Relaxed surfaces of LiNbO3 (R-3c)

Miller indices refer to the conventional cell with roughly a = 5.3 Å, c = 13.9 Å. A slab's termination, or an adsorbate's site, needn't be the most stable one. Unless it was free, the lattice is the bulk crystal's, which may come from another functional.

A (01-15) slab (20 Li, 20 Nb and 60 O atoms), relaxed in r2SCAN with the first 36 atoms held:
100
Lattice="5.1845 0 0 0 17.529 0 0 0 26.467" pbc="T T F"
O 1.611 7.892 11.18
O 4.204 16.657 11.18
Nb 0 0.827 11.48
Nb 2.592 9.591 11.48
O 0.981 2.526 11.781
O 3.573 11.29 11.781
Li 2.592 6.442 12.065
O 4.554 6.442 12.065
Li 0 15.206 12.065
O 1.962 15.206 12.065
O 3.573 1.593 12.349
O 0.981 10.358 12.349
Nb 2.592 3.292 12.649
Nb 0 12.057 12.649
O 1.611 4.991 12.949
O 4.204 13.756 12.949
O 0.63 0.143 13.233
Li 2.592 0.143 13.233
Li 0 8.907 13.233
O 3.223 8.907 13.233
O 4.204 4.059 13.518
O 1.611 12.823 13.518
Nb 0 5.758 13.818
Nb 2.592 14.522 13.818
O 0.981 7.457 14.118
O 3.573 16.221 14.118
Li 0 2.608 14.402
O 1.962 2.608 14.402
Li 2.592 11.373 14.402
O 4.554 11.373 14.402
O 3.573 6.524 14.686
O 0.981 15.289 14.686
Nb 2.592 8.223 14.987
Nb 0 16.988 14.987
O 4.204 1.158 15.287
O 1.611 9.922 15.287
O 5.03 1.399 6.889
O 2.463 9.836 7.017
Li 4.137 17.379 7.209
O 1.906 5.614 7.44
Li 1.997 7.977 7.451
Li 0.041 5.815 7.762
O 1.307 12.637 7.925
O 4.243 4.11 8.031
Nb 2.448 11.144 8.211
Nb 5.176 2.51 8.27
O 0.471 7.698 8.48
O 3.21 16.531 8.499
O 1.776 2.924 8.682
O 4.168 11.703 8.719
Nb 2.508 4.886 8.965
Nb 0.072 13.469 9.285
O 0.987 15.053 9.382
O 3.578 6.341 9.519
O 4.462 1.558 9.731
O 1.79 10.3 9.752
O 3.606 14.146 9.917
O 0.927 5.415 9.985
Li 5.075 10.498 10.036
Nb 2.648 16.059 10.112
Li 2.584 1.945 10.19
Nb 0.039 7.243 10.167
O 1.615 0.134 10.555
O 4.178 8.918 10.59
O 0.736 12.691 10.83
O 3.184 3.894 10.905
Li 5.085 4.339 11.271
Li 2.641 13.17 11.341
Li 2.641 4.645 15.126
Li 5.085 13.476 15.196
O 0.736 5.124 15.637
O 3.184 13.921 15.562
O 1.615 0.151 15.912
O 4.178 8.896 15.877
Nb 0.039 10.572 16.3
Li 2.584 15.87 16.277
Nb 2.648 1.755 16.355
Li 5.075 7.317 16.431
O 0.927 12.4 16.482
O 3.606 3.668 16.55
O 1.79 7.514 16.715
O 4.462 16.257 16.736
O 3.578 11.474 16.948
O 0.987 2.761 17.085
Nb 0.072 4.346 17.182
Nb 2.508 12.928 17.502
O 4.168 6.111 17.748
O 1.776 14.89 17.785
O 3.21 1.284 17.968
O 0.471 10.117 17.987
Nb 5.176 15.305 18.197
Nb 2.448 6.671 18.256
O 4.243 13.705 18.436
O 1.307 5.177 18.542
Li 0.041 11.999 18.705
Li 1.997 9.837 19.016
O 1.906 12.2 19.027
Li 4.137 0.435 19.258
O 2.463 7.978 19.45
O 5.03 16.415 19.577

A (02-21) slab (20 Li, 20 Nb and 60 O atoms), relaxed in r2SCAN with the first 34 atoms held:
100
Lattice="5.1845 0 0 0 18.4945 0 0 0 25.8871" pbc="T T F"
O 0.63 7.637 11.282
Li 2.592 7.637 11.282
Li 0 16.884 11.282
O 3.223 16.884 11.282
Nb 0 1.767 11.836
O 3.573 2.925 11.821
Nb 2.592 11.014 11.836
O 0.981 12.172 11.821
O 1.611 0.608 11.851
O 4.204 9.856 11.851
Li 0 5.144 12.39
O 1.962 5.144 12.39
Li 2.592 14.391 12.39
O 4.554 14.391 12.39
O 4.204 0.432 12.928
Nb 0 8.521 12.944
O 1.611 9.679 12.928
Nb 2.592 17.768 12.944
O 3.573 7.362 12.959
O 0.981 16.609 12.959
O 0.63 2.65 13.497
Li 2.592 2.65 13.497
Li 0 11.897 13.497
O 3.223 11.897 13.497
O 0.981 7.185 14.036
O 3.573 16.433 14.036
O 4.204 4.869 14.066
Nb 2.592 6.027 14.051
O 1.611 14.116 14.066
Nb 0 15.274 14.051
Li 0 0.157 14.605
O 1.962 0.157 14.605
Li 2.592 9.404 14.605
O 4.554 9.404 14.605
O 2.281 3.409 6.578
O 4.396 1.152 7.217
Nb 2.897 2.21 7.708
Li 2.701 5.046 7.738
O 2.994 10.437 7.74
Li 0.244 14.13 7.974
O 1.846 15.057 7.976
O 4.399 5.811 8.108
O 0.942 8.037 8.241
O 1.621 1.022 8.383
O 3.704 17.229 8.461
Nb 5.083 18.461 8.666
Nb 2.368 9.145 8.771
Li 2.484 12.046 8.892
O 3.371 3.387 9.093
O 0.673 12.623 9.132
Li 5.157 4.05 9.355
Nb 0.007 6.73 9.413
Nb 2.583 15.804 9.405
O 1.545 5.463 9.534
O 4.228 14.742 9.501
O 3.63 8.047 9.6
O 1.085 17.242 9.554
O 4.4 0.853 10.12
Li 2.5 0.087 10.206
O 1.74 10.162 10.206
Li 5.138 10.8 10.444
Nb 0.075 13.519 10.627
O 0.964 3.084 10.703
O 4.167 5.403 10.706
O 3.606 12.185 10.657
O 1.625 14.694 10.74
Nb 2.602 4.271 10.796
O 3.56 2.347 15.147
Nb 2.582 12.77 15.091
O 1.579 4.856 15.23
O 1.017 11.638 15.181
O 4.221 13.957 15.184
Nb 5.109 3.522 15.26
Li 0.046 6.241 15.443
O 3.444 6.88 15.681
Li 2.685 16.954 15.681
O 0.784 16.189 15.767
O 1.554 8.995 16.288
O 4.1 18.293 16.333
O 0.957 2.299 16.386
O 3.639 11.578 16.354
Nb 2.602 1.238 16.482
Nb 5.177 10.311 16.474
Li 0.027 12.991 16.532
O 4.512 4.418 16.755
O 1.813 13.655 16.795
Li 2.7 4.995 16.995
Nb 2.817 7.896 17.117
Nb 0.101 17.075 17.221
O 1.481 18.307 17.426
O 3.563 16.019 17.504
O 4.242 9.004 17.646
O 0.786 11.231 17.779
O 3.338 1.984 17.911
Li 4.94 2.911 17.914
O 2.19 6.604 18.147
Li 2.483 11.995 18.149
Nb 2.287 14.831 18.179
O 0.789 15.889 18.67
O 2.904 13.632 19.309

A (01-18) slab (22 Li, 22 Nb and 66 O atoms), relaxed in r2SCAN with the first 34 atoms held:
110
Lattice="5.1845 0 0 0 12.813 0 0 0 31.9785" pbc="T T F"
O 1.611 2.294 13.397
O 3.573 8.701 13.397
O 4.204 1.274 13.785
O 0.981 7.681 13.785
Nb 0 2.89 14.39
Li 0 6.093 14.39
O 3.223 6.093 14.39
Nb 0 9.296 14.39
Li 0 12.499 14.39
O 1.962 12.499 14.39
O 0.981 4.505 14.995
O 4.204 10.912 14.995
O 3.573 3.485 15.384
O 1.611 9.891 15.384
O 0.63 1.897 15.989
Li 2.592 1.897 15.989
Nb 2.592 5.1 15.989
Li 2.592 8.304 15.989
O 4.554 8.304 15.989
Nb 2.592 11.507 15.989
O 3.573 0.31 16.594
O 1.611 6.716 16.594
O 4.204 5.696 16.983
O 0.981 12.102 16.983
Nb 0 0.905 17.588
Li 0 4.108 17.588
O 1.962 4.108 17.588
Nb 0 7.311 17.588
Li 0 10.515 17.588
O 3.223 10.515 17.588
O 4.204 2.52 18.193
O 0.981 8.927 18.193
O 1.611 1.5 18.582
O 3.573 7.907 18.582
O 5.057 5.938 6.94
O 0.127 12.344 6.94
Li 0.046 4.055 7.37
Li 5.139 10.461 7.37
O 1.761 3.593 7.97
O 3.424 10 7.97
O 4.197 2.197 8.242
O 0.988 8.603 8.242
Nb 0.029 0.577 8.353
Nb 5.155 6.984 8.353
O 1.768 0.961 8.942
O 3.417 7.368 8.942
Nb 2.592 2.835 9.312
Nb 2.592 9.242 9.312
O 0.73 5.867 9.648
O 4.455 12.274 9.648
O 3.603 4.314 10.065
Li 2.631 6.056 10.121
O 1.581 10.721 10.065
Li 2.554 12.463 10.121
O 0.975 3.195 10.585
O 4.21 9.602 10.585
O 3.263 1.591 11.156
Nb 0.051 4.735 11.205
O 1.922 7.998 11.156
Nb 5.134 11.141 11.205
Li 5.181 1.741 11.601
Li 0.003 8.148 11.601
O 1.04 0.033 11.75
O 4.145 6.439 11.75
O 1.578 5.435 12.182
O 3.607 11.841 12.182
Nb 2.596 0.742 12.694
Nb 2.589 7.148 12.694
O 4.511 3.826 12.763
O 0.673 10.232 12.763
Li 2.589 4.068 13.172
Li 2.596 10.474 13.172
Li 2.596 6.133 18.807
Li 2.589 12.54 18.807
O 0.673 6.375 19.215
O 4.511 12.782 19.215
Nb 2.596 3.053 19.285
Nb 2.589 9.459 19.285
O 3.607 4.766 19.797
O 1.578 11.173 19.797
O 1.04 3.762 20.229
O 4.145 10.168 20.229
Li 5.181 2.053 20.378
Li 0.003 8.46 20.378
O 3.263 2.203 20.823
Nb 5.134 5.466 20.774
O 1.922 8.61 20.823
Nb 0.051 11.873 20.774
O 0.975 0.599 21.393
O 4.21 7.006 21.393
Li 2.554 4.145 21.857
O 1.581 5.887 21.913
Li 2.631 10.551 21.857
O 3.603 12.293 21.913
O 4.455 4.334 22.331
O 0.73 10.74 22.331
Nb 2.592 0.959 22.667
Nb 2.592 7.365 22.667
O 1.768 2.833 23.037
O 3.417 9.24 23.037
Nb 0.029 3.217 23.625
Nb 5.155 9.624 23.625
O 4.197 1.598 23.737
O 0.988 8.004 23.737
O 1.761 0.201 24.009
O 3.424 6.608 24.009
Li 5.139 6.146 24.609
Li 0.046 12.553 24.609
O 0.127 4.263 25.039
O 5.057 10.67 25.039

A (02-21) slab (32 Li, 32 Nb and 96 O atoms), relaxed in r2SCAN with the first 56 atoms held:
160
Lattice="9.6037 0 0 2.7988 9.9842 0 0 0 32.5029" pbc="T T F"
O 9.755 0.976 13.497
Nb 1.701 2.215 13.482
O 3.252 3.454 13.467
O 11.154 5.969 13.497
Nb 3.101 7.207 13.482
O 4.651 8.446 13.467
Li 4.953 1.304 14.036
O 5.823 4.407 14.036
Li 6.352 6.296 14.036
O 7.222 9.399 14.036
Nb 8.204 0.392 14.59
O 7.524 2.256 14.605
O 10.284 3.52 14.575
Nb 9.604 5.384 14.59
O 8.923 7.249 14.605
O 11.684 8.512 14.575
O 2.382 1.37 15.144
Li 3.252 4.473 15.144
O 3.781 6.362 15.144
Li 4.651 9.465 15.144
O 4.953 2.323 15.713
Nb 6.503 3.561 15.698
O 8.053 4.8 15.682
O 6.352 7.315 15.713
Nb 7.903 8.553 15.698
O 9.453 9.792 15.682
O 9.225 0.761 16.251
Li 9.755 2.65 16.251
O 10.624 5.753 16.251
Li 11.154 7.642 16.251
Nb 3.402 1.738 16.805
O 2.722 3.603 16.82
O 5.482 4.866 16.79
Nb 4.802 6.73 16.805
O 4.121 8.595 16.82
O 6.882 9.858 16.79
Li 6.654 0.827 17.359
O 7.184 2.716 17.359
Li 8.053 5.819 17.359
O 8.583 7.708 17.359
O 1.852 1.154 17.898
O 9.755 3.669 17.928
Nb 1.701 4.907 17.913
O 3.252 6.146 17.898
O 11.154 8.661 17.928
Nb 3.101 9.9 17.913
O 4.423 2.107 18.467
Li 4.953 3.996 18.467
O 5.823 7.099 18.467
Li 6.352 8.988 18.467
O 8.885 1.22 19.006
Nb 8.204 3.084 19.021
O 7.524 4.949 19.036
O 10.284 6.212 19.006
Nb 9.604 8.077 19.021
O 8.923 9.941 19.036
O 7.099 5.848 7.112
O 5.619 0.594 7.284
O 2.365 5.548 7.352
Li 11.51 7.341 7.388
O 4.1 3.295 7.715
O 5.362 8.413 7.797
Nb 4.62 1.602 8.331
Li 8.764 5.79 8.295
Nb 6.089 6.716 8.261
Li 7.321 0.697 8.393
O 8.5 2.193 8.548
O 9.977 7.258 8.551
Nb 2.985 4.612 8.698
O 2.819 8.427 8.867
O 3.082 0.757 9.01
O 4.708 5.687 8.993
O 1.553 3.344 9.087
Nb 4.425 9.377 9.279
O 7.338 6.885 9.644
O 5.877 1.878 9.688
Li 6.876 3.504 9.822
Nb 9.516 2.732 9.9
Li 8.378 8.445 9.941
O 8.702 4.532 10.032
O 2.279 5.911 10.134
Nb 10.921 7.599 10.076
O 10.13 9.537 10.115
O 0.728 0.839 10.151
Li 2.559 2.027 10.692
O 3.754 3.652 10.746
Li 4.113 6.597 10.701
O 5.079 8.435 10.69
O 6.336 4.662 11.248
O 9.445 7.098 11.249
O 8.056 2.063 11.266
O 7.684 9.623 11.255
Nb 6.548 0.862 11.36
Nb 7.867 5.827 11.381
Li 9.514 0.052 11.798
O 1.039 3 11.841
Li 2.005 4.779 11.809
O 2.395 8.071 11.846
Nb 4.765 3.966 12.294
O 2.7 0.861 12.361
O 5.487 2.127 12.408
O 4.065 5.858 12.428
O 6.885 7.146 12.374
Nb 6.242 9.069 12.427
O 8.593 4.963 12.912
O 10.007 9.93 12.92
Li 8.489 2.978 12.964
Li 9.929 7.942 12.975
Li 1.453 2.252 19.52
O 2.313 4.051 19.603
Li 2.728 7.272 19.566
O 3.744 8.979 19.579
O 6.681 2.441 20.084
O 4.953 5.017 20.122
Nb 6.494 6.27 20.053
O 8.035 7.442 20.136
O 6.311 9.966 20.106
Nb 5.103 1.215 20.228
Li 7.88 0.432 20.688
O 9.246 3.455 20.665
Li 10.074 5.277 20.721
O 10.578 8.4 20.653
Nb 4.798 9.361 21.12
O 1.345 1.277 21.246
O 4.117 2.598 21.234
Nb 3.387 4.436 21.155
O 2.696 6.277 21.263
O 5.538 7.536 21.264
O 5.796 0.38 21.751
Li 7.093 3.099 21.801
O 7.147 5.172 21.822
Li 8.757 8.359 21.8
O 8.261 1.534 22.362
Nb 9.963 2.493 22.428
O 2.004 3.748 22.398
O 9.707 6.393 22.353
O 3.424 8.695 22.461
Li 3.009 1.873 22.613
Li 4.364 6.866 22.586
Nb 11.38 7.571 22.607
O 5.844 9.953 22.817
O 4.427 5.004 22.869
Nb 8.192 5.624 23.237
O 10.307 8.964 23.406
O 6.081 2.623 23.477
O 7.652 7.541 23.52
O 9.073 3.968 23.627
Nb 6.981 0.809 23.793
O 0.987 1.691 23.944
O 2.346 6.62 23.987
Li 2.643 4.757 24.14
Nb 5.403 4.183 24.241
Nb 6.803 9.096 24.176
Li 4.026 9.757 24.18
O 6.894 5.266 24.721
O 5.332 0.291 24.77
O 7.993 1.276 25.148
Li 9.315 2.563 25.111
O 5.452 8.805 25.266
O 4.07 3.908 25.36

A (02-21) slab (32 Li, 32 Nb and 96 O atoms), relaxed in r2SCAN with the first 54 atoms held:
160
Lattice="5.1845 0 0 0 18.4945 0 0 0 32.5332" pbc="T T F"
O 0.63 2.65 13.497
Li 2.592 2.65 13.497
Li 0 11.897 13.497
O 3.223 11.897 13.497
O 0.981 7.185 14.036
O 3.573 16.433 14.036
O 4.204 4.869 14.066
Nb 2.592 6.027 14.051
O 1.611 14.116 14.066
Nb 0 15.274 14.051
Li 0 0.157 14.605
O 1.962 0.157 14.605
Li 2.592 9.404 14.605
O 4.554 9.404 14.605
O 1.611 4.692 15.144
O 4.204 13.939 15.144
O 3.573 2.375 15.174
Nb 0 3.534 15.159
O 0.981 11.622 15.174
Nb 2.592 12.781 15.159
Li 0 6.91 15.713
O 3.223 6.91 15.713
O 0.63 16.158 15.713
Li 2.592 16.158 15.713
Nb 2.592 1.04 16.267
O 0.981 2.199 16.251
O 1.611 9.129 16.282
Nb 0 10.287 16.267
O 3.573 11.446 16.251
O 4.204 18.376 16.282
Li 2.592 4.417 16.82
O 4.554 4.417 16.82
Li 0 13.664 16.82
O 1.962 13.664 16.82
O 0.981 6.636 17.389
Nb 2.592 7.794 17.374
O 4.204 8.952 17.359
O 3.573 15.883 17.389
Nb 0 17.041 17.374
O 1.611 18.2 17.359
Li 0 1.924 17.928
O 3.223 1.924 17.928
O 0.63 11.171 17.928
Li 2.592 11.171 17.928
O 1.611 4.142 18.497
Nb 0 5.3 18.482
O 3.573 6.459 18.467
O 4.204 13.389 18.497
Nb 2.592 14.548 18.482
O 0.981 15.706 18.467
Li 0 8.677 19.036
O 1.962 8.677 19.036
Li 2.592 17.925 19.036
O 4.554 17.925 19.036
O 2.21 3.326 6.571
O 4.353 1.115 7.256
Nb 2.848 2.173 7.732
Li 2.599 4.989 7.715
O 3.002 10.361 7.823
O 1.832 14.99 7.893
O 4.305 5.805 7.955
Li 0.194 14.103 7.99
O 0.878 8.049 8.255
O 1.575 0.998 8.45
O 3.617 17.236 8.502
Nb 5.032 18.457 8.733
Nb 2.32 9.107 8.864
Li 2.436 11.945 8.949
O 3.312 3.396 9.077
O 0.652 12.632 9.145
Nb 5.102 6.661 9.277
Nb 2.524 15.759 9.319
Li 5.106 3.985 9.39
O 1.423 5.424 9.477
O 4.179 14.745 9.544
O 1.025 17.176 9.543
O 3.58 7.974 9.649
Li 2.454 0.065 10.164
O 4.356 0.879 10.151
O 1.705 10.194 10.239
Li 5.093 10.756 10.418
O 4.049 5.46 10.645
O 0.919 3.073 10.696
O 3.579 12.182 10.657
Nb 0.039 13.46 10.663
O 1.548 14.747 10.728
Nb 2.542 4.215 10.826
Li 2.643 7.124 11.242
Li 0.008 16.344 11.213
O 0.649 7.579 11.287
O 3.201 16.928 11.294
O 1.543 0.608 11.808
O 3.525 2.956 11.828
O 4.148 9.841 11.843
O 0.921 12.141 11.849
Nb 0.046 1.762 11.911
Nb 2.6 11.05 11.92
O 1.884 5.194 12.341
Li 5.1 5.654 12.368
O 4.535 14.471 12.374
Li 2.588 14.789 12.409
Nb 0.053 8.5 12.833
O 4.16 0.513 12.932
O 3.614 7.27 12.933
O 1.603 9.691 12.95
Nb 2.621 17.714 12.905
O 0.991 16.601 12.958
O 0.99 1.637 19.584
O 4.163 4.058 19.6
O 3.617 10.815 19.601
Nb 5.155 12.108 19.628
O 1.602 13.221 19.575
Nb 2.539 2.827 19.701
Li 0.004 15.034 20.124
Li 2.677 5.673 20.165
O 0.709 6.134 20.192
O 3.242 15.351 20.159
Nb 5.177 0.277 20.613
Nb 2.546 9.566 20.623
O 3.629 1.486 20.69
O 4.252 8.372 20.705
O 1.05 10.72 20.726
O 1.671 17.681 20.684
O 1.943 3.748 21.247
O 4.576 12.895 21.24
Li 5.134 4.203 21.291
Li 2.585 13.479 21.321
Nb 0.05 7.113 21.707
O 1.673 8.255 21.837
O 1.044 15.075 21.805
O 3.728 5.867 21.889
Nb 2.553 16.362 21.871
O 4.198 17.641 21.876
Li 2.684 0.571 22.116
O 0.887 1.133 22.294
O 3.421 10.448 22.382
Li 0.138 11.263 22.369
O 4.196 3.354 22.884
O 1.567 12.646 22.99
O 3.598 15.077 22.989
O 1.169 5.903 23.056
Li 2.67 7.342 23.143
Nb 0.068 14.063 23.214
Nb 2.675 4.666 23.257
O 1.941 17.19 23.388
O 4.464 7.931 23.456
Li 0.156 17.878 23.584
Nb 0.272 2.221 23.669
Nb 2.744 11.365 23.801
O 4.159 12.586 24.031
O 1.017 10.33 24.083
O 1.715 3.279 24.278
Li 2.398 15.719 24.543
O 3.472 5.522 24.578
O 0.76 14.832 24.64
O 4.775 0.967 24.71
Li 5.178 6.339 24.818
Nb 4.929 9.155 24.802
O 3.424 10.213 25.277
O 0.383 8.002 25.962

A (11-26) slab (18 Li, 18 Nb and 54 O atoms), relaxed in r2SCAN with the first 34 atoms held:
90
Lattice="7.5271 0 0 -3.571 8.2393 0 0 0 30.1932" pbc="T T F"
O -2.655 7.005 12.111
Li 2.459 2.697 12.528
Li 6.223 2.697 12.528
O 0.24 6.629 12.944
O 2.459 0.845 13.176
O 1.108 3.963 13.176
Nb 0.578 0.25 13.384
Nb 4.341 0.25 13.384
O 4.003 4.777 13.592
O 2.652 7.895 13.592
O 4.872 2.111 13.824
Li -1.112 6.043 14.24
Li 2.652 6.043 14.24
O 0.24 1.735 14.657
O -1.112 4.191 14.888
O -2.463 7.309 14.888
Nb 0.77 3.596 15.097
Nb 4.534 3.596 15.097
O 2.652 3.001 15.305
O 0.432 8.123 15.305
O 1.301 5.457 15.536
Li 2.652 1.149 15.953
Li 6.415 1.149 15.953
O 4.196 5.081 16.369
O 5.064 2.415 16.601
O 2.844 7.537 16.601
Nb -2.801 6.942 16.809
Nb 0.963 6.942 16.809
O 0.432 3.229 17.017
O -0.919 6.347 17.017
O 1.301 0.564 17.249
Li -0.919 4.495 17.665
Li 2.844 4.495 17.665
O 4.196 0.187 18.082
O -2.903 7.096 7.239
Li 1.782 0.444 7.344
O -0.794 4.956 7.631
O -0.124 7.914 7.786
Li 1.946 3.595 8.023
O 0.818 1.992 8.1
O 2.043 5.701 8.07
Li 5.483 3.793 8.429
Nb 0.185 6.243 8.361
O 3.655 2.924 8.475
Nb 3.691 6.574 8.619
O 3.5 8.116 9.609
O 5.919 2.288 9.704
O 4.691 5.397 9.714
Nb 0.269 1.874 9.813
Nb 3.921 1.985 9.999
O 2.224 1.134 10.209
O -0.073 6.322 10.254
O 0.819 3.661 10.384
Li -0.946 7.779 11.217
O 3.732 3.317 11.296
Li 2.694 7.875 11.328
O 2.468 5.815 11.414
O 4.586 0.566 11.468
Nb 0.735 5.161 11.657
Nb 4.505 5.157 11.716
O 0.001 1.334 11.888
O -1.312 4.529 11.957
O 2.852 2.663 18.236
O 1.539 5.858 18.305
Nb 0.805 2.031 18.536
Nb 4.562 2.036 18.477
O 4.482 6.626 18.726
O 6.599 1.377 18.78
O 5.335 3.875 18.897
Li 2.803 7.556 18.865
Li -1.085 7.653 18.976
O 0.721 3.532 19.809
O 1.613 0.871 19.939
O -0.683 6.058 19.984
Nb 5.146 5.207 20.194
Nb 1.271 5.318 20.38
O 4.376 1.795 20.479
O 3.149 4.904 20.489
O 1.996 7.316 20.584
Nb 5.376 0.618 21.574
O 5.412 4.268 21.719
Nb 1.356 0.949 21.832
Li 3.584 3.399 21.764
O -0.503 1.491 22.123
O 0.723 5.2 22.093
Li -0.406 3.597 22.17
O -1.906 7.518 22.407
O 2.334 2.236 22.562
Li -0.242 6.749 22.85
O 4.443 0.096 22.954
